Relaxed structures: Pm-3m LaB6(111) on Fm-3m CoSi2(110)

4 cells of LaB6(111) on 6 of CoSi2(110), with [1-21] along [001]; the film is strained by +4.5% and −4.0% in the plane and −0.1% along its normal. The learned potential PET-MAD placed the film on the substrate, for up to three pairs of terminations. DFT then relaxed up to 6 Å on each side of the interface, with the rest of the substrate held and the rest of the film rigid, and the same atoms of each slab alone.

The interface (120 B, 42 Co, 20 La and 84 Si atoms), relaxed in r2SCAN+rVV10:
266
Lattice="0 10.6159 0 -11.2598 0 0 0 0 38.4" pbc="T T F"
Co -7.511 0.003 7.439
Co -3.758 0.003 7.439
Co -0.004 0.003 7.439
Co -7.511 5.311 7.439
Co -3.758 5.311 7.439
Co -0.004 5.311 7.439
Si -9.386 1.279 7.508
Si -5.633 1.279 7.508
Si -1.879 1.279 7.508
Si -9.386 4.032 7.503
Si -5.633 4.032 7.503
Si -1.88 4.032 7.503
Si -9.386 6.587 7.508
Si -5.633 6.587 7.508
Si -1.879 6.587 7.508
Si -9.386 9.34 7.503
Si -5.633 9.34 7.503
Si -1.88 9.34 7.503
Si -7.506 1.322 9.282
Si -3.753 1.322 9.282
Si 0 1.322 9.282
Co -9.384 2.656 9.309
Co -5.631 2.656 9.309
Co -1.877 2.656 9.309
Si -7.507 3.993 9.283
Si -3.753 3.993 9.283
Si 0 3.993 9.283
Si -7.506 6.63 9.282
Si -3.753 6.63 9.282
Si 0 6.63 9.282
Co -9.384 7.964 9.309
Co -5.631 7.964 9.309
Co -1.877 7.964 9.309
Si -7.507 9.3 9.283
Si -3.753 9.3 9.283
Si 0 9.3 9.283
Co -7.508 0.001 11.15
Co -3.755 0.001 11.15
Co -0.002 0.001 11.15
Si -9.384 1.327 11.183
Si -5.63 1.327 11.183
Si -1.877 1.327 11.183
Si -9.383 3.986 11.184
Si -5.63 3.986 11.184
Si -1.877 3.986 11.184
Co -7.508 5.309 11.15
Co -3.755 5.309 11.15
Co -0.002 5.309 11.15
Si -9.384 6.635 11.183
Si -5.63 6.635 11.183
Si -1.877 6.635 11.183
Si -9.383 9.294 11.184
Si -5.63 9.294 11.184
Si -1.877 9.294 11.184
Si -7.506 1.327 13.034
Si -3.753 1.327 13.034
Si 0 1.327 13.034
Co -9.383 2.654 13.034
Co -5.63 2.654 13.034
Co -1.877 2.654 13.034
Si -7.506 3.981 13.034
Si -3.753 3.981 13.034
Si 0 3.981 13.034
Si -7.506 6.635 13.034
Si -3.753 6.635 13.034
Si 0 6.635 13.034
Co -9.383 7.962 13.034
Co -5.63 7.962 13.034
Co -1.877 7.962 13.034
Si -7.506 9.289 13.034
Si -3.753 9.289 13.034
Si 0 9.289 13.034
Co -3.75 0.002 14.91
Co -0.002 0.012 14.902
Si -9.384 1.316 14.885
Si -5.632 1.309 14.873
Si -1.875 1.342 14.928
Si -9.374 3.978 14.904
Si -5.627 3.99 14.891
Si -1.877 3.971 14.925
Co -11.257 5.291 14.925
Co -7.502 5.321 14.902
Co -3.755 5.311 14.91
Si -9.38 6.625 14.886
Si -1.872 6.617 14.873
Si -5.629 6.65 14.929
Si -9.39 9.284 14.906
Si -5.627 9.279 14.926
Si -1.877 9.297 14.891
Co -7.507 10.598 14.925
Co -5.636 2.638 16.745
Si -7.489 3.971 16.735
Co -1.866 7.946 16.746
Si -0.013 9.279 16.736
Si -7.543 1.281 16.779
Si -3.739 1.308 16.774
Si -0.005 1.284 16.785
Co -9.381 2.635 16.779
Si -11.231 3.985 16.81
Si -3.751 4.004 16.777
Si -11.219 6.589 16.779
Si -7.497 6.592 16.786
Si -3.764 6.616 16.774
Co -9.381 7.943 16.783
Si -7.531 9.293 16.811
Si -3.751 9.312 16.777
Co -1.873 2.676 16.88
Co -5.63 7.984 16.882
Si -5.672 1.255 18.405
Si -1.829 6.561 18.404
Si -9.43 1.245 18.541
Si -9.332 6.55 18.544
Si -1.894 1.243 18.563
Si -9.289 3.904 18.62
Si -5.537 3.89 18.624
Si -5.607 6.549 18.565
Si -9.472 9.216 18.621
Si -1.963 9.199 18.623
Si -1.835 4.041 18.655
Co -7.422 5.209 18.67
Si -5.665 9.351 18.656
Co -0.079 10.518 18.669
Co -3.802 0 18.755
Co -11.196 5.25 18.846
Co -3.698 5.308 18.755
Co -7.565 10.559 18.849
B -2.442 0.669 20.511
B -4.369 4.373 20.48
B -6.149 4.452 20.493
B -5.052 5.976 20.511
B -3.125 9.681 20.479
B -1.345 9.761 20.492
B -10.056 4.334 20.607
B -0.474 4.397 20.63
B -8.697 9.641 20.606
B -7.019 9.704 20.631
B -7.956 0.604 20.734
B -10.795 5.913 20.729
La -10.81 1.437 21.21
La -7.941 6.746 21.211
La -5.196 1.24 21.264
La -2.299 6.546 21.265
B -2.429 2.039 21.558
B -7.975 2.065 21.585
B -8.864 3.585 21.567
B -7.131 3.629 21.575
B -3.329 3.573 21.586
B -1.578 3.599 21.563
B -5.064 7.347 21.558
B -10.777 7.373 21.583
B -9.889 8.894 21.566
B -5.915 8.907 21.564
B -4.163 8.881 21.585
B -0.362 8.938 21.574
B -1.52 2.536 22.994
B -8.847 2.576 23.036
B -7.116 2.584 23.037
B -3.258 2.558 23.04
B -7.984 4.125 23.028
B -2.401 4.098 23.032
B -5.973 7.844 22.994
B -9.906 7.884 23.034
B -4.234 7.866 23.04
B -0.377 7.893 23.035
B -10.769 9.434 23.027
B -5.092 9.406 23.032
La -10.787 4.825 23.409
La -5.174 4.836 23.411
La -7.965 10.133 23.41
La -2.32 10.145 23.412
B -10.784 0.228 23.961
B -5.152 0.207 23.98
B -9.925 1.771 24.006
B -6.038 1.762 24.018
B -4.301 1.752 24.025
B -0.414 1.764 23.994
B -7.968 5.536 23.961
B -2.34 5.515 23.979
B -8.828 7.079 24.006
B -7.078 7.072 23.994
B -3.192 7.06 24.025
B -1.454 7.07 24.017
B -9.918 0.705 25.418
B -6.03 0.692 25.426
B -4.286 0.7 25.429
B -0.4 0.7 25.415
B -10.795 2.25 25.446
B -8.834 6.013 25.419
B -7.092 6.009 25.415
B -3.205 6.007 25.43
B -1.462 6 25.425
B -7.958 7.559 25.445
B -5.165 2.237 25.466
B -2.328 7.545 25.466
La -7.969 2.937 25.917
La -2.339 2.937 25.917
La -10.784 8.245 25.917
La -5.154 8.245 25.917
B -10.784 3.66 26.385
B -5.154 3.66 26.385
B -9.939 5.225 26.392
B -5.997 5.226 26.392
B -4.309 5.225 26.392
B -0.367 5.226 26.392
B -7.969 8.968 26.385
B -2.339 8.968 26.385
B -8.812 10.534 26.392
B -7.124 10.533 26.392
B -3.182 10.534 26.392
B -1.494 10.533 26.392
B -7.97 0.416 27.848
B -2.34 0.416 27.848
B -9.918 4.173 27.832
B -6.021 4.174 27.831
B -4.288 4.173 27.832
B -0.391 4.174 27.831
B -10.785 5.724 27.848
B -5.155 5.724 27.848
B -8.836 9.482 27.831
B -7.103 9.48 27.832
B -3.206 9.482 27.831
B -1.473 9.48 27.832
La -10.78 1.171 28.242
La -5.151 1.171 28.242
La -7.966 6.479 28.242
La -2.336 6.479 28.242
B -7.968 1.856 28.786
B -2.338 1.856 28.786
B -8.826 3.383 28.824
B -7.114 3.384 28.823
B -3.196 3.383 28.824
B -1.484 3.384 28.823
B -10.783 7.163 28.786
B -5.153 7.163 28.786
B -9.929 8.692 28.823
B -6.011 8.691 28.824
B -4.299 8.692 28.823
B -0.381 8.691 28.824
B -8.822 2.333 30.283
B -7.112 2.333 30.281
B -3.192 2.333 30.283
B -1.483 2.333 30.281
B -7.967 3.841 30.318
B -2.337 3.841 30.318
B -9.927 7.641 30.281
B -6.007 7.641 30.283
B -4.298 7.641 30.281
B -0.377 7.641 30.283
B -10.782 9.149 30.318
B -5.152 9.149 30.318
La -10.786 4.692 30.589
La -5.156 4.692 30.589
La -7.971 10 30.589
La -2.341 10 30.589
B -10.781 0.05 31.014
B -5.151 0.05 31.014
B -5.954 1.45 31.001
B -0.324 1.45 31.001
B -9.981 1.452 31.006
B -4.351 1.452 31.006
B -7.966 5.358 31.014
B -2.336 5.358 31.014
B -8.769 6.758 31.001
B -7.166 6.76 31.006
B -3.139 6.758 31.001
B -1.536 6.76 31.006

The strained slab of Pm-3m LaB6(111) alone (120 B and 20 La atoms), relaxed in r2SCAN+rVV10:
140
Lattice="0 10.6159 0 -11.2598 0 0 0 0 24" pbc="T T F"
B -7.966 0.602 6.888
B -2.336 0.602 6.888
B -9.972 4.512 6.883
B -5.959 4.511 6.882
B -4.342 4.512 6.883
B -0.329 4.511 6.882
B -10.781 5.91 6.888
B -5.151 5.91 6.888
B -8.774 9.819 6.882
B -7.157 9.82 6.883
B -3.144 9.819 6.882
B -1.527 9.82 6.883
La -10.78 1.279 7.327
La -5.15 1.278 7.327
La -7.965 6.586 7.327
La -2.335 6.586 7.327
B -7.965 2.112 7.612
B -2.335 2.112 7.612
B -10.78 7.42 7.612
B -5.15 7.42 7.612
B -8.829 3.636 7.651
B -7.102 3.636 7.651
B -3.199 3.636 7.651
B -1.472 3.636 7.651
B -9.917 8.944 7.651
B -6.014 8.944 7.651
B -4.287 8.944 7.651
B -0.384 8.944 7.651
B -8.831 2.569 9.089
B -7.1 2.569 9.09
B -3.201 2.569 9.089
B -1.47 2.569 9.09
B -7.965 4.118 9.122
B -2.335 4.118 9.122
B -9.915 7.877 9.089
B -6.016 7.877 9.089
B -4.285 7.877 9.089
B -0.386 7.877 9.089
B -10.78 9.426 9.122
B -5.15 9.426 9.122
La -10.78 4.776 9.682
La -5.15 4.776 9.682
La -7.966 10.084 9.682
La -2.336 10.084 9.682
B -10.78 0.228 10.065
B -5.15 0.228 10.065
B -9.906 1.776 10.083
B -6.024 1.776 10.084
B -4.277 1.776 10.084
B -0.394 1.776 10.084
B -7.965 5.535 10.065
B -2.335 5.535 10.065
B -8.839 7.084 10.084
B -7.092 7.084 10.084
B -3.209 7.084 10.084
B -1.462 7.084 10.084
B -9.909 0.726 11.511
B -6.021 0.726 11.512
B -4.279 0.726 11.511
B -0.391 0.726 11.512
B -10.78 2.274 11.533
B -5.151 2.274 11.533
B -8.836 6.034 11.512
B -7.095 6.034 11.511
B -3.206 6.034 11.512
B -1.465 6.034 11.511
B -7.965 7.582 11.533
B -2.336 7.582 11.533
La -7.965 2.962 12.012
La -2.335 2.962 12.012
La -10.78 8.27 12.012
La -5.15 8.27 12.012
B -10.78 3.685 12.48
B -5.15 3.685 12.48
B -9.936 5.25 12.487
B -5.994 5.252 12.487
B -4.306 5.25 12.487
B -0.364 5.252 12.487
B -7.965 8.993 12.48
B -2.335 8.993 12.48
B -8.809 10.559 12.487
B -7.121 10.558 12.487
B -3.179 10.559 12.487
B -1.491 10.558 12.487
B -7.967 0.441 13.943
B -2.337 0.441 13.943
B -9.915 4.198 13.927
B -6.018 4.199 13.927
B -4.285 4.198 13.927
B -0.388 4.199 13.927
B -10.781 5.749 13.943
B -5.152 5.749 13.943
B -8.833 9.507 13.927
B -7.1 9.506 13.927
B -3.203 9.507 13.927
B -1.47 9.506 13.927
La -10.777 1.197 14.338
La -5.147 1.197 14.338
La -7.962 6.505 14.338
La -2.332 6.505 14.338
B -7.964 1.881 14.882
B -2.334 1.881 14.882
B -8.822 3.408 14.919
B -7.111 3.409 14.918
B -3.192 3.408 14.919
B -1.481 3.409 14.918
B -10.779 7.189 14.882
B -5.149 7.189 14.882
B -9.925 8.717 14.918
B -6.007 8.716 14.919
B -4.296 8.717 14.918
B -0.377 8.716 14.919
B -8.818 2.358 16.378
B -7.109 2.358 16.376
B -3.188 2.358 16.378
B -1.479 2.358 16.376
B -7.964 3.867 16.413
B -2.334 3.867 16.413
B -9.924 7.666 16.376
B -6.003 7.666 16.378
B -4.294 7.666 16.376
B -0.373 7.666 16.378
B -10.779 9.175 16.413
B -5.149 9.175 16.413
La -10.782 4.718 16.684
La -5.152 4.718 16.684
La -7.967 10.025 16.684
La -2.337 10.025 16.684
B -10.778 0.076 17.109
B -5.148 0.076 17.109
B -9.978 1.478 17.102
B -5.951 1.475 17.097
B -4.348 1.478 17.102
B -0.321 1.475 17.097
B -7.963 5.384 17.109
B -2.333 5.384 17.109
B -8.766 6.783 17.097
B -7.163 6.786 17.102
B -3.136 6.783 17.097
B -1.533 6.786 17.102
